Relaxed structures from a DFT study of these cases:
- PCl3 adsorbed on Si(100)-(2×1), with one Cl on each dimer atom
- the reaction PCl3 → PCl2* + Cl* (opening one of the surface's Si-Si bonds) on Si(100)-(2×1), with one Cl on each dimer atom

They can include metastable forms and reference structures, such as a clean host or a free molecule. Learned potentials proposed many of the starting structures, and made any amorphous part.

A slab (Cl11H16PSi56), relaxed in r2SCAN+rVV10 with the first 32 atoms held:
84
Lattice="10.8715 0 0 0 10.8715 0 0 0 27.5" pbc="T T F"
H 0.805 0.805 6.004
H 6.24 0.804 6
H 1.913 1.913 6.004
H 7.35 1.914 6
H 3.523 3.523 6.004
H 8.958 3.522 6
H 4.63 4.63 6.004
H 10.068 4.632 6
H 0.804 6.24 6
H 6.241 6.241 6.004
H 7.348 7.348 6.004
H 1.914 7.35 6
H 3.522 8.958 6
H 8.959 8.959 6.004
H 4.632 10.068 6
H 10.066 10.066 6.004
Si 0 0 6.927
Si 5.436 0 6.927
Si 2.718 2.718 6.927
Si 8.154 2.718 6.927
Si 0 5.436 6.927
Si 5.436 5.436 6.927
Si 2.718 8.154 6.927
Si 8.154 8.154 6.927
Si 4.077 1.359 8.286
Si 9.513 1.359 8.286
Si 1.359 4.077 8.286
Si 6.795 4.077 8.286
Si 4.077 6.795 8.286
Si 9.513 6.795 8.286
Si 1.359 9.513 8.286
Si 6.795 9.513 8.286
Si 8.134 0.021 9.643
Si 5.458 2.696 9.642
Si 10.85 2.74 9.644
Si 8.175 5.414 9.643
Si 2.697 5.457 9.643
Si 0.021 8.132 9.643
Si 5.414 8.175 9.642
Si 2.739 10.85 9.643
Si 1.358 1.358 10.924
Si 4.078 4.077 10.922
Si 6.795 6.794 10.922
Si 9.511 9.512 10.925
Si 6.795 1.358 11.078
Si 9.514 4.078 11.078
Si 1.358 6.794 11.078
Si 4.076 9.512 11.076
Si 10.87 0 12.249
Si 2.719 2.719 12.242
Si 5.437 5.435 12.246
Si 8.151 8.152 12.247
Si 8.153 2.718 12.476
Si 0 5.437 12.477
Si 2.717 8.153 12.475
Si 5.434 10.87 12.473
Si 9.577 1.294 13.731
Si 4.011 1.425 13.723
Si 1.428 4.012 13.724
Si 6.729 4.142 13.729
Si 4.141 6.728 13.727
Si 9.443 6.859 13.729
Si 6.857 9.445 13.726
Si 1.291 9.577 13.73
Si 2.216 0.503 14.94
Si 0.506 2.218 14.939
Si 4.932 3.219 14.943
Si 3.222 4.931 14.943
Si 7.647 5.939 14.947
Si 5.936 7.65 14.944
Si 10.363 8.657 14.943
Si 8.649 10.368 14.941
Cl 2.74 0.002 16.868
Cl 5.426 2.722 16.878
Cl 0.008 2.759 16.866
Cl 2.727 5.425 16.879
Cl 8.137 5.443 16.884
Cl 5.439 8.141 16.88
Cl 10.849 8.148 16.878
Cl 8.125 10.859 16.873
P 10.786 0.21 19.254
Cl 9.301 1.444 19.979
Cl 1.549 1.015 20.215
Cl 10.461 9.398 20.393

A slab (Cl11H16PSi56), relaxed in r2SCAN+rVV10 with the first 32 atoms held:
84
Lattice="10.8715 0 0 0 10.8715 0 0 0 27.5" pbc="T T F"
H 0.805 0.805 6.004
H 6.24 0.804 6
H 1.913 1.913 6.004
H 7.35 1.914 6
H 3.523 3.523 6.004
H 8.958 3.522 6
H 4.63 4.63 6.004
H 10.068 4.632 6
H 0.804 6.24 6
H 6.241 6.241 6.004
H 7.348 7.348 6.004
H 1.914 7.35 6
H 3.522 8.958 6
H 8.959 8.959 6.004
H 4.632 10.068 6
H 10.066 10.066 6.004
Si 0 0 6.927
Si 5.436 0 6.927
Si 2.718 2.718 6.927
Si 8.154 2.718 6.927
Si 0 5.436 6.927
Si 5.436 5.436 6.927
Si 2.718 8.154 6.927
Si 8.154 8.154 6.927
Si 4.077 1.359 8.286
Si 9.513 1.359 8.286
Si 1.359 4.077 8.286
Si 6.795 4.077 8.286
Si 4.077 6.795 8.286
Si 9.513 6.795 8.286
Si 1.359 9.513 8.286
Si 6.795 9.513 8.286
Si 8.133 0.021 9.643
Si 5.457 2.696 9.642
Si 10.85 2.741 9.644
Si 8.176 5.415 9.643
Si 2.697 5.457 9.643
Si 0.021 8.131 9.643
Si 5.415 8.175 9.643
Si 2.739 10.851 9.643
Si 1.358 1.359 10.925
Si 4.076 4.077 10.924
Si 6.797 6.795 10.923
Si 9.511 9.512 10.925
Si 6.795 1.359 11.077
Si 9.514 4.078 11.078
Si 1.357 6.794 11.078
Si 4.077 9.512 11.076
Si -0.001 0 12.247
Si 2.716 2.719 12.249
Si 5.438 5.435 12.246
Si 8.153 8.154 12.251
Si 8.154 2.718 12.473
Si 0 5.436 12.479
Si 2.717 8.152 12.473
Si 5.435 10.87 12.472
Si 9.576 1.293 13.727
Si 4.012 1.421 13.725
Si 1.423 4.012 13.734
Si 6.73 4.141 13.727
Si 4.142 6.729 13.725
Si 9.446 6.858 13.734
Si 6.857 9.448 13.73
Si 1.293 9.577 13.726
Si 2.217 0.499 14.941
Si 0.504 2.209 14.94
Si 4.936 3.215 14.941
Si 3.228 4.928 14.939
Si 7.644 5.94 14.943
Si 5.934 7.652 14.945
Si 10.363 8.664 14.939
Si 8.65 10.373 14.944
Cl 2.711 0.003 16.877
Cl 0.014 2.685 16.883
Cl 5.427 2.721 16.877
Cl 2.766 5.433 16.883
Cl 8.125 5.451 16.885
Cl 5.438 8.143 16.881
Cl 10.866 8.199 16.882
Cl 8.162 10.86 16.883
P 0.136 5.537 19.251
Cl 1.468 6.945 19.95
Cl 0.77 3.877 20.289
Cl 9.327 6.043 20.322

A slab (Cl11H16PSi56), relaxed in r2SCAN+rVV10 with the first 32 atoms held:
84
Lattice="10.8715 0 0 0 10.8715 0 0 0 27.5" pbc="T T F"
H 0.805 0.805 6.004
H 6.24 0.804 6
H 1.913 1.913 6.004
H 7.35 1.914 6
H 3.523 3.523 6.004
H 8.958 3.522 6
H 4.63 4.63 6.004
H 10.068 4.632 6
H 0.804 6.24 6
H 6.241 6.241 6.004
H 7.348 7.348 6.004
H 1.914 7.35 6
H 3.522 8.958 6
H 8.959 8.959 6.004
H 4.632 10.068 6
H 10.066 10.066 6.004
Si 0 0 6.927
Si 5.436 0 6.927
Si 2.718 2.718 6.927
Si 8.154 2.718 6.927
Si 0 5.436 6.927
Si 5.436 5.436 6.927
Si 2.718 8.154 6.927
Si 8.154 8.154 6.927
Si 4.077 1.359 8.286
Si 9.513 1.359 8.286
Si 1.359 4.077 8.286
Si 6.795 4.077 8.286
Si 4.077 6.795 8.286
Si 9.513 6.795 8.286
Si 1.359 9.513 8.286
Si 6.795 9.513 8.286
Si 8.133 0.022 9.642
Si 5.458 2.696 9.642
Si 10.85 2.74 9.643
Si 8.175 5.414 9.642
Si 2.697 5.457 9.643
Si 0.022 8.131 9.642
Si 5.414 8.176 9.642
Si 2.739 10.85 9.642
Si 1.357 1.357 10.921
Si 4.076 4.076 10.922
Si 6.796 6.795 10.92
Si 9.512 9.513 10.921
Si 6.794 1.359 11.077
Si 9.513 4.078 11.077
Si 1.358 6.794 11.077
Si 4.077 9.512 11.076
Si 10.87 -0.001 12.246
Si 2.715 2.717 12.242
Si 5.437 5.436 12.242
Si 8.153 8.156 12.242
Si 8.154 2.718 12.474
Si -0.001 5.436 12.476
Si 2.716 8.154 12.473
Si 5.435 10.87 12.472
Si 9.577 1.293 13.727
Si 4.009 1.422 13.721
Si 1.422 4.009 13.723
Si 6.728 4.142 13.724
Si 4.141 6.728 13.722
Si 9.444 6.863 13.723
Si 6.861 9.448 13.723
Si 1.291 9.577 13.726
Si 2.214 0.502 14.938
Si 0.503 2.213 14.94
Si 4.93 3.219 14.934
Si 3.219 4.93 14.933
Si 7.648 5.94 14.937
Si 5.936 7.653 14.935
Si 10.364 8.659 14.941
Si 8.653 10.37 14.944
Cl 2.709 0.006 16.873
Cl 0.013 2.705 16.877
Cl 5.427 2.714 16.868
Cl 2.711 5.428 16.866
Cl 8.19 5.429 16.859
Cl 5.422 8.196 16.857
Cl 10.854 8.16 16.876
Cl 8.161 10.858 16.882
P 5.562 5.606 19.294
Cl 6.926 6.934 20.08
Cl 3.859 6.209 20.284
Cl 6.039 3.905 20.353

A slab (Cl11H16PSi56), relaxed in r2SCAN+rVV10 with the first 32 atoms held:
84
Lattice="10.8715 0 0 0 10.8715 0 0 0 27.5" pbc="T T F"
H 0.805 0.805 6.004
H 6.24 0.804 6
H 1.913 1.913 6.004
H 7.35 1.914 6
H 3.523 3.523 6.004
H 8.958 3.522 6
H 4.63 4.63 6.004
H 10.068 4.632 6
H 0.804 6.24 6
H 6.241 6.241 6.004
H 7.348 7.348 6.004
H 1.914 7.35 6
H 3.522 8.958 6
H 8.959 8.959 6.004
H 4.632 10.068 6
H 10.066 10.066 6.004
Si 0 0 6.927
Si 5.436 0 6.927
Si 2.718 2.718 6.927
Si 8.154 2.718 6.927
Si 0 5.436 6.927
Si 5.436 5.436 6.927
Si 2.718 8.154 6.927
Si 8.154 8.154 6.927
Si 4.077 1.359 8.286
Si 9.513 1.359 8.286
Si 1.359 4.077 8.286
Si 6.795 4.077 8.286
Si 4.077 6.795 8.286
Si 9.513 6.795 8.286
Si 1.359 9.513 8.286
Si 6.795 9.513 8.286
Si 8.132 0.022 9.642
Si 5.458 2.696 9.643
Si 10.85 2.74 9.642
Si 8.176 5.414 9.643
Si 2.697 5.457 9.642
Si 0.022 8.132 9.643
Si 5.414 8.176 9.641
Si 2.74 10.85 9.643
Si 1.359 1.36 10.922
Si 4.077 4.078 10.923
Si 6.793 6.795 10.921
Si 9.512 9.513 10.922
Si 6.796 1.359 11.078
Si 9.513 4.075 11.077
Si 1.36 6.794 11.077
Si 4.079 9.512 11.077
Si 0 0.001 12.243
Si 2.717 2.72 12.244
Si 5.436 5.436 12.245
Si 8.15 8.155 12.243
Si 5.438 -0.001 12.474
Si 8.155 2.717 12.476
Si 0.001 5.433 12.473
Si 2.72 8.152 12.472
Si 9.58 1.293 13.729
Si 4.013 1.426 13.72
Si 1.425 4.011 13.729
Si 6.73 4.143 13.726
Si 4.143 6.729 13.727
Si 9.445 6.859 13.717
Si 6.861 9.448 13.73
Si 1.296 9.578 13.718
Si 2.22 0.501 14.931
Si 0.508 2.209 14.941
Si 4.933 3.221 14.938
Si 3.222 4.932 14.942
Si 7.653 5.94 14.939
Si 5.94 7.649 14.941
Si 10.372 8.651 14.926
Si 8.664 10.363 14.941
Cl 0.022 2.692 16.884
Cl 5.433 2.718 16.871
Cl 2.727 5.432 16.877
Cl 8.155 5.444 16.873
Cl -0.001 8.13 16.851
Cl 5.443 8.145 16.878
Cl 8.184 10.847 16.884
Cl 2.724 10.868 16.86
Cl 2.686 8.245 19.372
Cl 0.409 10.426 19.735
Cl 10.68 7.38 20.36
P 1.235 8.82 20.715

A slab (Cl11H16PSi56), relaxed in r2SCAN+rVV10 with the first 32 atoms held:
84
Lattice="10.8715 0 0 0 10.8715 0 0 0 27.5" pbc="T T F"
H 0.805 0.805 6.004
H 6.24 0.804 6
H 1.913 1.913 6.004
H 7.35 1.914 6
H 3.523 3.523 6.004
H 8.958 3.522 6
H 4.63 4.63 6.004
H 10.068 4.632 6
H 0.804 6.24 6
H 6.241 6.241 6.004
H 7.348 7.348 6.004
H 1.914 7.35 6
H 3.522 8.958 6
H 8.959 8.959 6.004
H 4.632 10.068 6
H 10.066 10.066 6.004
Si 0 0 6.927
Si 5.436 0 6.927
Si 2.718 2.718 6.927
Si 8.154 2.718 6.927
Si 0 5.436 6.927
Si 5.436 5.436 6.927
Si 2.718 8.154 6.927
Si 8.154 8.154 6.927
Si 4.077 1.359 8.286
Si 9.513 1.359 8.286
Si 1.359 4.077 8.286
Si 6.795 4.077 8.286
Si 4.077 6.795 8.286
Si 9.513 6.795 8.286
Si 1.359 9.513 8.286
Si 6.795 9.513 8.286
Si 8.132 0.022 9.643
Si 5.458 2.696 9.643
Si 10.85 2.74 9.642
Si 8.176 5.414 9.642
Si 2.697 5.457 9.643
Si 0.021 8.132 9.643
Si 5.414 8.176 9.642
Si 2.74 10.85 9.642
Si 1.359 1.36 10.921
Si 4.077 4.076 10.924
Si 6.795 6.795 10.921
Si 9.512 9.513 10.923
Si 6.795 1.359 11.079
Si 9.513 4.076 11.076
Si 1.359 6.794 11.077
Si 4.078 9.513 11.076
Si 0 0.002 12.243
Si 2.718 2.716 12.245
Si 5.438 5.436 12.244
Si 8.151 8.154 12.244
Si 5.435 -0.001 12.475
Si 8.155 2.719 12.475
Si 0 5.434 12.473
Si 2.719 8.153 12.472
Si 9.579 1.295 13.727
Si 4.011 1.422 13.727
Si 1.425 4.011 13.725
Si 6.731 4.143 13.727
Si 4.143 6.729 13.723
Si 9.445 6.859 13.721
Si 6.859 9.447 13.727
Si 1.295 9.58 13.72
Si 2.214 0.5 14.941
Si 0.505 2.214 14.94
Si 4.934 3.22 14.936
Si 3.224 4.93 14.934
Si 7.651 5.941 14.941
Si 5.937 7.649 14.941
Si 10.369 8.657 14.927
Si 8.659 10.366 14.937
Cl 0.011 2.713 16.877
Cl 5.43 2.724 16.872
Cl 2.729 5.429 16.867
Cl 8.154 5.454 16.878
Cl 5.434 8.143 16.877
Cl 0 8.16 16.858
Cl 2.703 10.866 16.876
Cl 8.17 10.853 16.877
Cl 0.123 5.481 19.395
Cl 2.316 7.758 19.633
Cl 10.183 8.357 20.437
P 0.766 6.93 20.706

A slab (Cl11H16PSi56), relaxed in r2SCAN+rVV10 with the first 32 atoms held:
84
Lattice="10.8715 0 0 0 10.8715 0 0 0 27.5" pbc="T T F"
H 0.805 0.805 6.004
H 6.24 0.804 6
H 1.913 1.913 6.004
H 7.35 1.914 6
H 3.523 3.523 6.004
H 8.958 3.522 6
H 4.63 4.63 6.004
H 10.068 4.632 6
H 0.804 6.24 6
H 6.241 6.241 6.004
H 7.348 7.348 6.004
H 1.914 7.35 6
H 3.522 8.958 6
H 8.959 8.959 6.004
H 4.632 10.068 6
H 10.066 10.066 6.004
Si 0 0 6.927
Si 5.436 0 6.927
Si 2.718 2.718 6.927
Si 8.154 2.718 6.927
Si 0 5.436 6.927
Si 5.436 5.436 6.927
Si 2.718 8.154 6.927
Si 8.154 8.154 6.927
Si 4.077 1.359 8.286
Si 9.513 1.359 8.286
Si 1.359 4.077 8.286
Si 6.795 4.077 8.286
Si 4.077 6.795 8.286
Si 9.513 6.795 8.286
Si 1.359 9.513 8.286
Si 6.795 9.513 8.286
Si 8.133 0.022 9.643
Si 5.457 2.696 9.642
Si 10.85 2.739 9.643
Si 8.175 5.414 9.643
Si 2.696 5.458 9.642
Si 0.022 8.132 9.643
Si 5.414 8.176 9.642
Si 2.739 10.85 9.643
Si 1.359 1.359 10.923
Si 4.077 4.078 10.922
Si 6.794 6.795 10.922
Si 9.514 9.513 10.923
Si 6.794 1.359 11.076
Si 9.513 4.077 11.076
Si 1.36 6.796 11.077
Si 4.076 9.512 11.077
Si 0.001 0 12.247
Si 2.717 2.719 12.243
Si 5.436 5.436 12.245
Si 8.154 8.154 12.242
Si 5.435 0 12.472
Si 8.153 2.718 12.472
Si 0.001 5.436 12.472
Si 2.718 8.154 12.476
Si 9.577 1.294 13.725
Si 4.011 1.425 13.722
Si 1.424 4.012 13.725
Si 6.729 4.141 13.724
Si 4.142 6.728 13.727
Si 9.446 6.859 13.721
Si 6.86 9.447 13.722
Si 1.294 9.577 13.73
Si 2.212 0.509 14.936
Si 0.5 2.217 14.938
Si 4.934 3.219 14.938
Si 3.222 4.929 14.938
Si 7.652 5.936 14.936
Si 5.944 7.647 14.934
Si 10.363 8.657 14.934
Si 8.655 10.369 14.937
Cl 2.72 0.045 16.879
Cl 0.007 2.712 16.874
Cl 5.432 2.722 16.872
Cl 2.733 5.416 16.879
Cl 8.147 5.442 16.872
Cl 5.469 8.153 16.873
Cl 10.842 8.16 16.874
Cl 8.161 10.862 16.873
P 2.751 8.317 19.26
Cl 4.276 9.495 19.989
Cl 1.139 9.17 20.209
Cl 3.009 6.618 20.392

A slab (Cl11H16PSi56, net moment 1 μB), relaxed in r2SCAN+rVV10 with the first 32 atoms held:
84
Lattice="10.8715 0 0 0 10.8715 0 0 0 27.5" pbc="T T F"
H 0.805 0.805 6.004
H 6.24 0.804 6
H 1.913 1.913 6.004
H 7.35 1.914 6
H 3.523 3.523 6.004
H 8.958 3.522 6
H 4.63 4.63 6.004
H 10.068 4.632 6
H 0.804 6.24 6
H 6.241 6.241 6.004
H 7.348 7.348 6.004
H 1.914 7.35 6
H 3.522 8.958 6
H 8.959 8.959 6.004
H 4.632 10.068 6
H 10.066 10.066 6.004
Si 0 0 6.927
Si 5.436 0 6.927
Si 2.718 2.718 6.927
Si 8.154 2.718 6.927
Si 0 5.436 6.927
Si 5.436 5.436 6.927
Si 2.718 8.154 6.927
Si 8.154 8.154 6.927
Si 4.077 1.359 8.286
Si 9.513 1.359 8.286
Si 1.359 4.077 8.286
Si 6.795 4.077 8.286
Si 4.077 6.795 8.286
Si 9.513 6.795 8.286
Si 1.359 9.513 8.286
Si 6.795 9.513 8.286
Si 8.128 0.03 9.638
Si 5.458 2.695 9.649
Si 10.841 2.744 9.639
Si 8.167 5.418 9.645
Si 2.707 5.456 9.64
Si 0.027 8.132 9.646
Si 5.419 8.173 9.649
Si 2.745 10.842 9.645
Si 1.352 1.353 10.9
Si 4.085 4.082 10.929
Si 6.791 6.791 10.941
Si 9.508 9.521 10.907
Si 6.789 1.351 11.087
Si 9.493 4.072 11.077
Si 1.377 6.793 11.073
Si 4.087 9.513 11.09
Si 10.869 0.003 12.23
Si 2.709 2.715 12.218
Si 8.148 8.181 12.235
Si 5.449 5.419 12.283
Si 10.867 5.435 12.444
Si 5.427 0.018 12.515
Si 8.137 2.712 12.498
Si 2.75 8.132 12.492
Si 9.564 1.272 13.727
Si 4.019 1.502 13.722
Si 1.388 3.981 13.682
Si 9.473 6.888 13.669
Si 1.32 9.59 13.685
Si 6.73 4.135 13.784
Si 4.157 6.687 13.78
Si 6.848 9.435 13.755
Si 2.233 0.525 14.911
Si 0.492 2.192 14.925
Si 7.742 5.95 14.941
Si 10.404 8.665 14.913
Si 8.677 10.336 14.95
Si 3.114 4.898 14.954
Si 5.97 7.618 14.996
Si 5.04 3.388 15.301
Cl 5.605 1.625 16.334
Cl 2.262 5.615 16.695
Cl 8.616 5.492 16.75
Cl 2.623 10.766 16.838
Cl 0.015 2.663 16.878
Cl 0.012 8.233 16.862
Cl 5.488 8.232 16.901
Cl 8.358 10.746 16.941
Cl 5.471 4.649 17.004
P 3.054 2.752 18.699
Cl 4.396 1.768 19.857
Cl 2.178 4.023 20.018

A slab (Cl11H16PSi56), relaxed in r2SCAN+rVV10 with the first 32 atoms held:
84
Lattice="10.8715 0 0 0 10.8715 0 0 0 27.5" pbc="T T F"
H 0.805 0.805 6.004
H 6.24 0.804 6
H 1.913 1.913 6.004
H 7.35 1.914 6
H 3.523 3.523 6.004
H 8.958 3.522 6
H 4.63 4.63 6.004
H 10.068 4.632 6
H 0.804 6.24 6
H 6.241 6.241 6.004
H 1.914 7.35 6
H 7.348 7.348 6.004
H 3.522 8.958 6
H 8.959 8.959 6.004
H 4.632 10.068 6
H 10.066 10.066 6.004
Si 0 0 6.927
Si 5.436 0 6.927
Si 2.718 2.718 6.927
Si 8.154 2.718 6.927
Si 0 5.436 6.927
Si 5.436 5.436 6.927
Si 2.718 8.154 6.927
Si 8.154 8.154 6.927
Si 4.077 1.359 8.286
Si 9.513 1.359 8.286
Si 1.359 4.077 8.286
Si 6.795 4.077 8.286
Si 4.077 6.795 8.286
Si 9.513 6.795 8.286
Si 1.359 9.513 8.286
Si 6.795 9.513 8.286
Si 8.133 0.022 9.643
Si 5.457 2.696 9.642
Si 10.85 2.74 9.643
Si 8.174 5.415 9.643
Si 2.697 5.457 9.643
Si 0.022 8.131 9.642
Si 5.414 8.175 9.643
Si 2.739 10.85 9.642
Si 1.357 1.356 10.921
Si 4.077 4.077 10.924
Si 6.796 6.796 10.923
Si 9.513 9.513 10.922
Si 6.794 1.359 11.077
Si 9.512 4.077 11.077
Si 1.358 6.794 11.077
Si 4.077 9.512 11.076
Si -0.001 0 12.246
Si 2.716 2.716 12.241
Si 5.436 5.437 12.246
Si 8.155 8.155 12.243
Si 5.435 0 12.472
Si 8.153 2.718 12.475
Si 10.87 5.437 12.474
Si 2.716 8.154 12.473
Si 9.577 1.293 13.727
Si 4.009 1.423 13.723
Si 1.422 4.008 13.72
Si 6.729 4.142 13.727
Si 4.14 6.73 13.727
Si 9.446 6.862 13.726
Si 6.863 9.45 13.723
Si 1.292 9.577 13.727
Si 2.214 0.501 14.94
Si 0.503 2.213 14.94
Si 4.93 3.219 14.938
Si 3.216 4.929 14.932
Si 7.648 5.941 14.939
Si 5.939 7.655 14.935
Si 10.366 8.658 14.942
Si 8.654 10.37 14.943
Cl 2.709 0.003 16.875
Cl 0.01 2.707 16.876
Cl 5.42 2.713 16.873
Cl 2.683 5.426 16.86
Cl 8.16 5.449 16.873
Cl 5.441 8.19 16.862
Cl 10.858 8.167 16.879
Cl 8.164 10.861 16.881
P 5.27 5.621 19.293
Cl 3.876 6.973 19.986
Cl 6.931 6.238 20.342
Cl 4.734 3.953 20.373
